Relaxed point defects in TiSiAs4Rb4 (I222)

Each is one defect in a periodic cell, named by the atoms that it adds and removes. Nearby atoms may have rearranged, and its site needn't be the most stable one. Unless it was free, the lattice is the bulk crystal's, which may come from another functional.

Rb in place of one As atom (As19Rb21Si5Ti5, charge +2), loosely relaxed in r2SCAN+rVV10:
50
Lattice="-3.7187 6.8975 9.3592 3.7187 6.8975 -9.3592 -11.1562 6.8975 -3.1197" pbc="T T T"
Ti -7.42 13.689 -12.319
Rb -4.694 11.745 -10.894
Si -7.28 13.812 -9.489
As -6.069 12.436 -7.953
As -8.405 15.321 -8.024
As -2.462 8.082 -7.757
Rb 0.916 8.749 -7.752
Rb -2.533 11.583 -7.74
Ti -7.368 13.783 -6.338
As -2.456 5.405 -4.796
Rb -8.411 9.018 -4.753
Rb -9.818 16.036 -4.834
Rb 1.11 4.97 -4.656
As -4.96 8.134 -4.738
Rb -4.787 11.654 -4.742
As -8.779 12.49 -4.713
As -6.007 14.959 -4.652
Rb -1.118 8.829 -4.65
As -1.178 12.359 -4.409
Si -7.406 13.706 -3.182
Ti -3.654 6.775 -3.121
Rb -10.941 13.553 -2.509
Rb -1.27 4.574 -1.703
As -6.277 12.213 -1.702
As -8.415 15.288 -1.686
Rb -6.089 8.782 -1.569
As -4.931 5.414 -1.481
Rb -2.663 11.646 -1.518
Rb -4.834 15.69 -1.543
As -2.301 8.054 -1.419
Rb -10.017 10.444 -1.177
Ti -7.459 13.667 -0.069
Si -3.655 6.714 0.052
As -4.967 8.07 1.538
Rb -4.954 11.606 1.511
Rb -9.957 15.808 1.489
As -2.566 5.252 1.615
As -8.79 12.345 1.559
As -1.404 12.48 1.632
Rb -8.36 8.823 1.732
Rb -1.549 9.237 1.73
Rb -12.238 11.859 1.67
Si -7.47 13.663 3.084
Ti -3.702 6.77 3.22
Rb -9.909 11.565 4.707
As -2.459 8.26 4.812
Rb -6.204 8.815 4.787
As -13.385 12.58 4.793
Si -3.622 6.897 6.378
As -4.945 8.16 7.939

Ti in place of one As atom (As19Rb20Si5Ti6, charge +1, atomic moments summing to 1.5 μB), loosely relaxed in r2SCAN+rVV10:
50
Lattice="-3.7187 6.8975 9.3592 3.7187 6.8975 -9.3592 -11.1562 6.8975 -3.1197" pbc="T T T"
Rb -4.646 11.713 -10.917
Si -7.48 13.385 -9.531
As -8.264 15.358 -8.448
As -6 12.456 -7.928
As -2.605 8.343 -7.753
Rb 0.658 8.709 -7.832
Rb -2.534 11.808 -7.689
Ti -7.372 13.905 -6.495
As -2.433 5.579 -4.781
As -8.724 12.596 -4.824
As -6.073 15.14 -4.786
Rb -10.041 15.881 -4.81
As -4.994 8.254 -4.716
Rb -4.835 11.772 -4.744
Rb 1.026 4.78 -4.605
Rb -8.461 8.962 -4.589
Rb -1.212 9.023 -4.644
As -1.277 12.544 -4.369
Si -7.417 13.853 -3.272
Ti -3.704 6.887 -3.094
Ti -11.1 20.287 -2.911
As -8.667 15.22 -1.757
Ti -10.934 8.617 -1.679
Rb -10.029 12.032 -1.668
As -6.175 12.491 -1.731
Rb -4.886 15.861 -1.645
Rb -1.156 4.894 -1.547
Rb -6.196 8.965 -1.547
Rb -2.647 11.703 -1.457
As -4.975 5.536 -1.445
As -2.415 8.21 -1.437
As -0.954 1.465 -1.137
Ti -7.466 13.844 -0.073
Si -3.692 6.856 0.076
Rb -8.417 8.979 1.472
Rb -4.99 11.706 1.509
Rb -10.034 15.894 1.538
As -2.493 5.438 1.597
As -4.945 8.228 1.587
Rb -1.067 8.747 1.626
Rb -12.23 11.77 1.572
As -8.755 12.479 1.562
As -1.501 12.071 1.703
Si -7.49 13.805 3.1
Ti -3.699 6.884 3.25
Rb -9.932 11.725 4.664
As -13.376 12.368 4.682
As -2.402 8.247 4.889
Rb -6.18 8.969 4.892
Si -3.55 6.872 6.458

Ti in place of one As atom (As19Rb20Si5Ti6, charge +3), relaxed in r2SCAN+rVV10:
50
Lattice="-3.7187 6.8975 9.3592 3.7187 6.8975 -9.3592 -11.1562 6.8975 -3.1197" pbc="T T T"
Ti -7.458 13.717 -12.146
Rb -4.559 11.635 -10.97
Si -7.228 13.614 -9.61
As -8.659 15.101 -8.203
As -6.188 12.337 -7.967
As -2.269 8.105 -7.726
Rb -2.879 12.09 -7.679
Ti 1.762 7.8 -7.448
Ti -7.391 13.791 -6.366
As -4.985 8.1 -4.776
As -0.953 12.289 -4.762
As -5.975 15.02 -4.779
Rb -9.956 15.875 -4.799
As -2.422 5.434 -4.718
Rb -4.847 11.553 -4.746
As -8.657 12.488 -4.743
Rb 1.096 4.843 -4.64
Rb -1.102 8.782 -4.639
Rb -8.499 8.961 -4.572
Si -7.322 13.776 -3.228
Ti -3.669 6.834 -3.093
Rb -9.864 11.638 -1.665
Rb -2.516 11.894 -1.691
As -6.084 12.378 -1.748
As -8.55 15.128 -1.723
Rb -1.025 4.985 -1.568
As -2.437 8.382 -1.562
Rb -6.058 8.952 -1.603
Rb -4.783 15.749 -1.587
As -4.803 5.496 -1.297
As -1.374 1.837 -0.3
Ti -7.313 13.736 -0.072
Si -3.539 7.036 0.042
Rb -0.763 9.167 1.418
Rb -12.026 11.631 1.449
Rb -3.707 3.571 1.469
As -1.883 6.135 1.53
As -4.98 8.228 1.55
Rb -8.476 8.951 1.484
Rb -4.937 11.594 1.51
As -8.633 12.395 1.541
Rb -9.958 15.7 1.49
As -1.583 12.282 1.613
Ti -3.492 7.076 3.077
Si -7.365 13.685 3.104
Rb -9.872 11.632 4.676
As -13.559 12.542 4.747
As -2.349 8.366 4.887
Rb -6.079 8.851 4.978
Si -3.273 6.58 5.968

Ti in place of one As atom (As19Rb20Si5Ti6, charge +2, atomic moments summing to 1 μB), loosely relaxed in r2SCAN+rVV10:
50
Lattice="-3.7187 6.8975 9.3592 3.7187 6.8975 -9.3592 -11.1562 6.8975 -3.1197" pbc="T T T"
Rb -4.464 11.525 -10.862
Si -7.385 13.387 -9.531
As -8.375 15.276 -8.33
Rb 0.142 10.035 -7.98
As -6.172 12.222 -7.947
As -2.689 8.361 -7.732
Rb -2.764 12.073 -7.562
Ti -7.38 13.819 -6.443
As -8.739 12.547 -4.835
As -5.98 14.973 -4.793
Rb -10.024 15.88 -4.833
Rb 1.046 4.891 -4.722
As -2.425 5.534 -4.749
As -5.113 8.053 -4.666
Rb -1.072 8.79 -4.7
Rb -4.883 11.518 -4.723
Rb -8.496 9.044 -4.499
As -1.049 12.421 -4.488
Si -7.415 13.771 -3.27
Ti -3.696 6.808 -3.049
Ti -10.902 20.407 -2.963
As -8.716 15.096 -1.78
Rb -9.864 11.67 -1.655
As -6.22 12.378 -1.737
Rb -4.786 15.593 -1.652
Rb -1.041 4.902 -1.558
Rb -2.632 11.781 -1.576
As -2.437 8.3 -1.505
Rb -6.07 8.89 -1.509
As -4.748 5.379 -1.246
Ti -7.477 13.792 -0.069
Si -3.531 6.938 0.122
Rb -8.521 8.879 1.355
Ti -0.929 1.422 1.502
Rb -5.016 11.744 1.498
As -1.965 5.949 1.636
As -4.885 8.257 1.609
Rb -1.038 9.259 1.559
Rb -12.122 11.776 1.575
As -8.683 12.366 1.576
As -1.666 12.594 1.559
Rb -10.126 15.638 1.554
Si -7.499 13.75 3.13
Ti -3.529 7.012 3.257
Rb -9.833 11.541 4.706
As -13.24 12.422 4.686
Rb -6.142 8.937 4.842
As -2.444 8.395 4.991
Si -3.514 6.851 6.429
As -4.794 8.269 8.169

Ti in place of one Rb atom (As20Rb19Si5Ti6, charge +3), relaxed in r2SCAN+rVV10:
50
Lattice="-3.7187 6.8975 9.3592 3.7187 6.8975 -9.3592 -11.1562 6.8975 -3.1197" pbc="T T T"
Rb -4.848 11.753 -10.827
Si -7.54 13.838 -9.364
As -2.638 8.224 -7.876
As -6.339 12.427 -7.795
As -8.787 15.164 -7.831
Rb -2.585 11.835 -7.727
Ti -7.661 13.764 -6.225
As -2.496 5.491 -4.894
Rb -1.113 8.804 -4.893
Rb 0.988 4.886 -4.779
Rb -10.119 16.095 -4.826
As -5.071 8.168 -4.667
As -0.911 12.335 -4.743
Rb -4.899 11.663 -4.597
As -6.267 15.037 -4.579
Rb -8.615 9.166 -4.475
As -9.256 12.683 -4.471
Ti -3.642 6.826 -3.136
Si -7.606 13.849 -3.111
Ti -10.024 12.855 -2.133
Rb -1.214 4.586 -1.821
As -2.309 8.288 -1.667
Rb -2.454 11.709 -1.684
As -6.975 12.105 -1.684
As -9.102 15.106 -1.663
Rb -4.797 15.619 -1.497
As -9.919 8.318 -1.41
Rb -6.284 8.647 -1.446
As -4.613 5.359 -1.32
Si -3.298 6.895 -0.065
Ti -0.021 0.08 0.014
Ti -7.747 13.703 0.055
As -1.404 5.973 1.42
Rb -4.958 11.739 1.363
Rb -2.317 2.54 1.508
As -4.594 8.127 1.504
Rb -1.205 9.414 1.527
Rb -8.654 8.944 1.603
As -1.54 12.733 1.594
Rb -12.153 11.673 1.655
As -8.85 12.359 1.689
Rb -10.144 15.803 1.668
Ti -3.252 6.871 3.126
Si -7.545 13.801 3.109
Rb -6.185 8.802 4.504
As -13.435 12.568 4.733
As -2.37 8.347 4.832
Rb -9.973 11.682 4.875
Si -3.565 6.854 6.249
As -5.056 8.116 7.619

Ti in place of one Rb atom (As20Rb19Si5Ti6, charge +2, atomic moments summing to 0.9 μB), loosely relaxed in r2SCAN+rVV10:
50
Lattice="-3.7187 6.8975 9.3592 3.7187 6.8975 -9.3592 -11.1562 6.8975 -3.1197" pbc="T T T"
Rb -4.85 11.757 -10.83
Si -7.536 13.842 -9.361
As -2.617 8.224 -7.864
As -6.341 12.416 -7.806
As -8.784 15.169 -7.834
Rb -2.591 11.84 -7.727
Ti -7.648 13.762 -6.21
As -2.516 5.472 -4.887
Rb -1.112 8.792 -4.876
Rb 0.979 4.904 -4.769
Rb -10.12 16.066 -4.819
As -5.068 8.169 -4.671
As -0.921 12.33 -4.742
Rb -4.922 11.677 -4.601
As -6.222 15.047 -4.585
Rb -8.613 9.176 -4.479
As -9.207 12.678 -4.51
Si -7.601 13.84 -3.162
Ti -3.654 6.815 -3.13
Ti -9.944 12.778 -2.024
Rb -1.185 4.632 -1.76
As -2.328 8.274 -1.656
Rb -2.454 11.701 -1.689
As -6.953 12.112 -1.702
As -9.058 15.139 -1.681
Rb -4.821 15.607 -1.506
As -9.907 8.308 -1.421
Rb -6.283 8.66 -1.444
As -4.631 5.349 -1.325
Ti -0.019 0.076 0.012
Si -3.301 6.871 -0.036
Ti -7.74 13.737 0.022
Rb -4.971 11.752 1.359
Rb -2.326 2.527 1.513
As -1.451 5.959 1.463
As -4.618 8.141 1.498
Rb -1.182 9.389 1.525
Rb -8.693 8.965 1.605
Rb -12.172 11.676 1.647
As -1.53 12.721 1.59
As -8.872 12.395 1.657
Rb -10.144 15.802 1.652
Ti -3.268 6.884 3.118
Si -7.543 13.798 3.099
Rb -6.189 8.8 4.511
As -13.441 12.564 4.721
As -2.381 8.359 4.834
Rb -9.977 11.686 4.855
Si -3.577 6.859 6.243
As -5.061 8.124 7.624

One Rb vacancy (As40Rb39Si10Ti10, charge -1), relaxed in r2SCAN+rVV10:
99
Lattice="-7.4375 13.795 0 11.1562 6.8975 -9.3592 -14.8749 0 -6.2395" pbc="T T T"
Rb -6.253 8.945 -14.056
As -6.305 12.411 -14.09
As -8.79 15.171 -14.112
Rb -8.553 18.642 -14.059
As -2.49 8.246 -13.981
Rb -4.788 15.715 -14.006
As -12.47 19.305 -13.965
Si -3.732 6.87 -12.487
Ti -7.516 13.806 -12.473
Si -3.728 20.684 -12.48
Rb -4.653 11.761 -11.186
As -9.855 5.546 -11.002
As -2.421 5.54 -10.99
As -5.017 8.217 -10.978
As 2.405 8.229 -10.996
Rb -1.189 8.986 -10.966
As -2.428 19.341 -10.991
Rb -6.314 4.838 -10.893
Rb -8.548 8.96 -10.915
Rb 6.327 8.956 -10.898
Rb -12.296 11.734 -10.925
Rb 2.566 11.734 -10.934
As -6.154 15.126 -10.869
As 1.275 15.134 -10.861
Rb -10.052 15.847 -10.922
Rb -2.558 15.818 -10.944
Rb -6.319 18.627 -10.91
As -1.247 12.423 -10.832
As -8.785 12.457 -10.834
As -13.591 15.145 -10.827
Ti -11.128 6.904 -9.351
Ti -3.709 6.882 -9.356
Ti 3.713 6.891 -9.364
Si -7.434 13.778 -9.376
Si 0.012 13.788 -9.358
Ti 3.702 20.654 -9.356
Si -14.884 13.79 -9.347
Si 7.372 13.804 -9.346
As -13.593 12.441 -7.858
As -6.123 12.429 -7.918
As -16.184 15.133 -7.854
As -8.711 15.131 -7.866
As -1.279 15.149 -7.859
Rb -8.55 4.842 -7.821
Rb -1.118 4.842 -7.803
Rb -13.73 8.923 -7.803
Rb -6.286 8.942 -7.821
Rb 1.113 8.942 -7.832
Rb -17.472 11.731 -7.778
Rb -10.033 11.724 -7.773
Rb 4.826 11.721 -7.785
Rb -2.597 11.75 -7.804
As 1.302 12.453 -7.842
Rb -12.278 15.824 -7.761
Rb -4.838 15.832 -7.799
Rb 2.574 15.833 -7.792
Rb -1.124 18.646 -7.825
Rb -12.346 2.089 -7.736
As -12.382 5.539 -7.722
As -4.978 5.526 -7.714
As 2.425 5.543 -7.729
As -9.837 8.248 -7.73
As -2.419 8.239 -7.728
As 5.012 8.238 -7.742
Ti -7.41 13.768 -6.262
Si -11.133 6.88 -6.227
Si -3.692 6.884 -6.221
Si 3.72 6.896 -6.241
Ti -14.885 13.789 -6.227
Ti 0 13.799 -6.229
As -9.771 5.587 -4.75
As 2.426 8.24 -4.752
As -12.397 8.269 -4.759
Rb -10.086 2.094 -4.696
Rb -2.562 2.058 -4.691
Rb -6.291 4.844 -4.662
As -2.399 5.536 -4.718
As -4.975 8.241 -4.739
Rb -8.558 8.941 -4.657
Rb -12.28 11.749 -4.698
Rb -4.832 11.736 -4.712
Rb -2.603 15.839 -4.682
As -6.15 1.343 -4.604
Rb 1.132 4.841 -4.624
Rb -1.123 8.936 -4.645
As -16.156 12.415 -4.608
As -8.713 12.432 -4.63
As -1.289 12.437 -4.604
As -6.129 15.12 -4.621
Ti -11.17 6.856 -3.154
Ti -3.7 6.878 -3.096
Si -7.428 13.777 -3.13
As -1.283 1.333 -1.645
Rb -6.338 8.937 -1.591
Rb -10.031 11.726 -1.562
As -6.14 12.431 -1.638
As -5.058 5.565 -1.501
As -2.434 8.231 -1.454
Rb -0.934 4.872 -1.316
